Relaxed structures from a DFT study of HfBr4 adsorbed on bare Cu(111)

They can include metastable forms and reference structures, such as a clean host or a free molecule. Learned potentials proposed many of the starting structures, and made any amorphous part.

A slab (Br4Cu64Hf), relaxed in r2SCAN+rVV10 with the first 32 atoms held:
69
Lattice="10.07 0 0 -5.035 8.7209 0 0 0 27" pbc="T T F"
Cu 0 1.454 5
Cu 2.518 1.454 5
Cu 5.035 1.454 5
Cu 7.553 1.454 5
Cu -1.259 3.634 5
Cu 1.259 3.634 5
Cu 3.776 3.634 5
Cu 6.294 3.634 5
Cu -2.518 5.814 5
Cu 0 5.814 5
Cu 2.518 5.814 5
Cu 5.035 5.814 5
Cu -3.776 7.994 5
Cu -1.259 7.994 5
Cu 1.259 7.994 5
Cu 3.776 7.994 5
Cu 1.259 0.727 7.056
Cu 3.776 0.727 7.056
Cu 6.294 0.727 7.056
Cu 8.811 0.727 7.056
Cu 0 2.907 7.056
Cu 2.518 2.907 7.056
Cu 5.035 2.907 7.056
Cu 7.553 2.907 7.056
Cu -1.259 5.087 7.056
Cu 1.259 5.087 7.056
Cu 3.776 5.087 7.056
Cu 6.294 5.087 7.056
Cu -2.518 7.267 7.056
Cu 0 7.267 7.056
Cu 2.518 7.267 7.056
Cu 5.035 7.267 7.056
Cu 6.228 6.581 9.041
Cu 4.987 0.024 9.115
Cu 7.513 0.026 9.091
Cu 10.041 0.017 9.108
Cu 1.225 2.2 9.097
Cu 3.742 2.2 9.097
Cu 6.252 2.213 9.118
Cu 8.777 2.207 9.109
Cu 7.514 4.338 9.067
Cu -0.038 4.384 9.103
Cu 2.484 4.381 9.097
Cu 5.02 4.38 9.131
Cu -1.256 6.586 9.061
Cu 1.219 6.561 9.108
Cu 3.743 6.564 9.099
Cu -2.549 8.72 9.152
Cu -2.571 5.85 10.887
Cu -0.048 1.487 11.107
Cu 2.469 1.49 11.125
Cu 4.981 1.494 11.112
Cu 7.5 1.482 11.122
Cu 1.233 3.652 11.127
Cu 3.722 3.659 11.127
Cu 2.471 5.841 11.108
Cu 4.977 5.854 11.139
Cu 1.217 8.031 11.123
Cu 3.7 8.035 11.125
Cu -1.304 3.662 11.166
Cu -0.041 5.841 11.156
Cu -3.848 8.018 11.201
Cu 6.249 3.681 11.267
Cu -1.305 8.015 11.262
Hf -2.52 5.931 13.307
Br -0.317 4.535 13.655
Br 5.402 7.368 13.718
Br -1.126 8.064 13.85
Br 6.198 3.798 13.886

A slab (Br4Cu64Hf), relaxed in r2SCAN+rVV10 with the first 32 atoms held:
69
Lattice="10.07 0 0 -5.035 8.7209 0 0 0 27" pbc="T T F"
Cu 0 1.454 5
Cu 2.518 1.454 5
Cu 5.035 1.454 5
Cu 7.553 1.454 5
Cu -1.259 3.634 5
Cu 1.259 3.634 5
Cu 3.776 3.634 5
Cu 6.294 3.634 5
Cu -2.518 5.814 5
Cu 0 5.814 5
Cu 2.518 5.814 5
Cu 5.035 5.814 5
Cu -3.776 7.994 5
Cu -1.259 7.994 5
Cu 1.259 7.994 5
Cu 3.776 7.994 5
Cu 1.259 0.727 7.056
Cu 3.776 0.727 7.056
Cu 6.294 0.727 7.056
Cu 8.811 0.727 7.056
Cu 0 2.907 7.056
Cu 2.518 2.907 7.056
Cu 5.035 2.907 7.056
Cu 7.553 2.907 7.056
Cu -1.259 5.087 7.056
Cu 1.259 5.087 7.056
Cu 3.776 5.087 7.056
Cu 6.294 5.087 7.056
Cu -2.518 7.267 7.056
Cu 0 7.267 7.056
Cu 2.518 7.267 7.056
Cu 5.035 7.267 7.056
Cu -0.041 4.34 9.049
Cu -1.327 6.576 9.045
Cu 2.479 0.018 9.096
Cu 5.012 0.009 9.117
Cu 7.504 0.02 9.117
Cu 10.027 0.018 9.091
Cu 1.219 2.198 9.098
Cu 3.741 2.2 9.095
Cu 6.26 2.201 9.096
Cu 8.77 2.21 9.114
Cu 2.48 4.389 9.105
Cu 5.003 4.381 9.097
Cu 1.262 6.586 9.075
Cu 3.733 6.553 9.117
Cu 6.266 6.554 9.116
Cu -2.531 4.391 9.161
Cu -0.057 5.837 10.89
Cu -0.051 1.464 11.125
Cu 2.469 1.481 11.11
Cu 4.984 1.496 11.125
Cu 7.494 1.484 11.11
Cu 1.209 3.649 11.114
Cu 3.741 3.646 11.127
Cu 6.241 3.658 11.128
Cu 4.984 5.835 11.112
Cu -3.844 8.038 11.125
Cu -1.322 8.027 11.114
Cu 3.724 8.022 11.122
Cu 2.465 5.828 11.217
Cu -2.568 5.864 11.236
Cu 1.191 8.021 11.248
Cu -1.289 3.657 11.253
Hf -0.073 5.798 13.312
Br -0.883 3.371 13.818
Br 2.379 5.017 13.761
Br -2.524 6.573 13.781
Br 0.734 8.225 13.818

A slab (Br4Cu64Hf), relaxed in r2SCAN+rVV10 with the first 32 atoms held:
69
Lattice="10.07 0 0 -5.035 8.7209 0 0 0 27" pbc="T T F"
Cu 0 1.454 5
Cu 2.518 1.454 5
Cu 5.035 1.454 5
Cu 7.553 1.454 5
Cu -1.259 3.634 5
Cu 1.259 3.634 5
Cu 3.776 3.634 5
Cu 6.294 3.634 5
Cu -2.518 5.814 5
Cu 0 5.814 5
Cu 2.518 5.814 5
Cu 5.035 5.814 5
Cu -3.776 7.994 5
Cu -1.259 7.994 5
Cu 1.259 7.994 5
Cu 3.776 7.994 5
Cu 1.259 0.727 7.056
Cu 3.776 0.727 7.056
Cu 6.294 0.727 7.056
Cu 8.811 0.727 7.056
Cu 0 2.907 7.056
Cu 2.518 2.907 7.056
Cu 5.035 2.907 7.056
Cu 7.553 2.907 7.056
Cu -1.259 5.087 7.056
Cu 1.259 5.087 7.056
Cu 3.776 5.087 7.056
Cu 6.294 5.087 7.056
Cu -2.518 7.267 7.056
Cu 0 7.267 7.056
Cu 2.518 7.267 7.056
Cu 5.035 7.267 7.056
Cu -0.04 4.341 9.043
Cu 2.482 0.016 9.104
Cu 5.006 0.013 9.108
Cu 7.508 0.019 9.112
Cu 10.029 0.017 9.091
Cu 1.217 2.198 9.098
Cu 3.742 2.198 9.095
Cu 6.259 2.2 9.096
Cu 8.774 2.206 9.108
Cu 2.475 4.392 9.12
Cu 5.003 4.381 9.097
Cu 6.265 6.549 9.12
Cu -1.33 6.579 9.053
Cu 1.261 6.585 9.072
Cu 3.732 6.551 9.121
Cu -2.534 4.391 9.155
Cu -0.055 5.835 10.887
Cu -0.051 1.454 11.127
Cu 2.47 1.48 11.109
Cu 4.986 1.505 11.127
Cu 7.498 1.483 11.105
Cu 1.205 3.648 11.126
Cu 3.734 3.65 11.127
Cu 6.24 3.658 11.128
Cu 4.982 5.832 11.118
Cu -3.837 8.03 11.125
Cu -1.313 8.027 11.135
Cu 3.728 8.02 11.123
Cu -1.292 3.648 11.212
Cu 1.203 8.029 11.198
Cu 2.455 5.83 11.252
Cu -2.56 5.854 11.259
Hf -0.088 5.816 13.306
Br -0.412 3.25 13.718
Br 0.219 8.402 13.672
Br 2.427 5.547 13.88
Br -2.604 6.114 13.874

A slab (Br4Cu64Hf), relaxed in rev-vdW-DF2 with the first 32 atoms held:
69
Lattice="10.204 0 0 -5.102 8.8369 0 0 0 27.3591" pbc="T T F"
Cu 0 1.473 5.066
Cu 2.551 1.473 5.066
Cu 5.102 1.473 5.066
Cu 7.653 1.473 5.066
Cu -1.276 3.682 5.066
Cu 1.276 3.682 5.066
Cu 3.826 3.682 5.066
Cu 6.378 3.682 5.066
Cu -2.551 5.891 5.066
Cu 0 5.891 5.066
Cu 2.551 5.891 5.066
Cu 5.102 5.891 5.066
Cu -3.826 8.1 5.066
Cu -1.276 8.1 5.066
Cu 1.276 8.1 5.066
Cu 3.826 8.1 5.066
Cu 1.276 0.737 7.15
Cu 3.826 0.737 7.15
Cu 6.378 0.737 7.15
Cu 8.928 0.737 7.15
Cu 0 2.946 7.15
Cu 2.551 2.946 7.15
Cu 5.102 2.946 7.15
Cu 7.653 2.946 7.15
Cu -1.276 5.155 7.15
Cu 1.276 5.155 7.15
Cu 3.826 5.155 7.15
Cu 6.378 5.155 7.15
Cu -2.551 7.364 7.15
Cu 0 7.364 7.15
Cu 2.552 7.364 7.15
Cu 5.102 7.364 7.15
Cu 2.518 0.019 9.213
Cu 5.07 0.021 9.214
Cu 7.612 0.029 9.233
Cu 10.166 0.018 9.217
Cu 1.24 2.237 9.223
Cu 3.797 2.229 9.216
Cu 8.889 2.187 9.169
Cu 2.509 4.431 9.236
Cu 5.075 4.431 9.233
Cu 0.005 4.464 9.191
Cu 7.586 4.454 9.162
Cu -1.297 6.636 9.237
Cu 1.228 6.648 9.237
Cu 3.784 6.646 9.208
Cu 6.341 6.646 9.215
Cu 6.365 2.24 9.277
Cu -1.329 3.704 11.03
Cu -0.047 1.489 11.264
Cu 2.519 1.484 11.271
Cu 5.053 1.497 11.276
Cu 3.778 3.703 11.261
Cu -2.61 5.922 11.265
Cu 2.501 5.919 11.271
Cu 5.037 5.934 11.27
Cu -3.872 8.127 11.26
Cu -1.323 8.14 11.271
Cu 1.22 8.13 11.258
Cu 3.778 8.112 11.271
Cu 7.625 1.499 11.399
Cu 1.225 3.695 11.356
Cu 6.332 3.731 11.377
Cu -0.066 5.914 11.395
Hf -1.342 3.67 13.48
Br 1.098 2.832 13.932
Br 8.009 1.255 14.004
Br 6.425 4.494 13.958
Br -0.482 6.079 14.007

A slab (Br4Cu64Hf), relaxed in vdW-DF2 with the first 32 atoms held:
69
Lattice="10.6168 0 0 -5.3084 9.1944 0 0 0 28.4661" pbc="T T F"
Cu 0 1.533 5.271
Cu 2.655 1.533 5.271
Cu 5.308 1.533 5.271
Cu 7.963 1.533 5.271
Cu -1.327 3.831 5.271
Cu 1.327 3.831 5.271
Cu 3.981 3.831 5.271
Cu 6.636 3.831 5.271
Cu -2.655 6.13 5.271
Cu 0 6.13 5.271
Cu 2.655 6.13 5.271
Cu 5.308 6.13 5.271
Cu -3.981 8.428 5.271
Cu -1.327 8.428 5.271
Cu 1.327 8.428 5.271
Cu 3.981 8.428 5.271
Cu 1.327 0.766 7.439
Cu 3.981 0.766 7.439
Cu 6.636 0.766 7.439
Cu 9.289 0.766 7.439
Cu 0 3.065 7.439
Cu 2.655 3.065 7.439
Cu 5.308 3.065 7.439
Cu 7.963 3.065 7.439
Cu -1.327 5.363 7.439
Cu 1.327 5.363 7.439
Cu 3.981 5.363 7.439
Cu 6.636 5.363 7.439
Cu -2.655 7.662 7.439
Cu 0 7.662 7.439
Cu 2.655 7.662 7.439
Cu 5.308 7.662 7.439
Cu 2.626 0.013 9.578
Cu 5.285 0.014 9.574
Cu 7.942 0.033 9.6
Cu 10.592 0.022 9.587
Cu 1.3 2.315 9.573
Cu 3.956 2.317 9.579
Cu 6.627 2.309 9.614
Cu 9.251 2.306 9.597
Cu -0.025 4.628 9.597
Cu 2.623 4.608 9.588
Cu 5.285 4.609 9.586
Cu 7.944 4.608 9.57
Cu -1.341 6.898 9.614
Cu 1.288 6.897 9.6
Cu 3.955 6.911 9.57
Cu 6.614 6.909 9.586
Cu 2.629 1.547 11.743
Cu 5.255 1.549 11.714
Cu -0.002 1.551 11.729
Cu 1.309 3.824 11.73
Cu 3.957 3.844 11.735
Cu -1.359 3.851 11.734
Cu 6.603 3.873 11.733
Cu -2.708 6.136 11.733
Cu 2.655 6.14 11.713
Cu 5.277 6.148 11.747
Cu -4.005 8.443 11.734
Cu 1.296 8.447 11.68
Cu 3.973 8.422 11.713
Cu -1.369 8.467 11.713
Cu 7.933 1.533 11.818
Cu -0.015 6.155 11.818
Hf -1.388 3.879 14.447
Br 7.883 1.529 14.466
Br -0.045 6.231 14.465
Br 0.571 2.76 15.615
Br 7.274 4.997 15.625
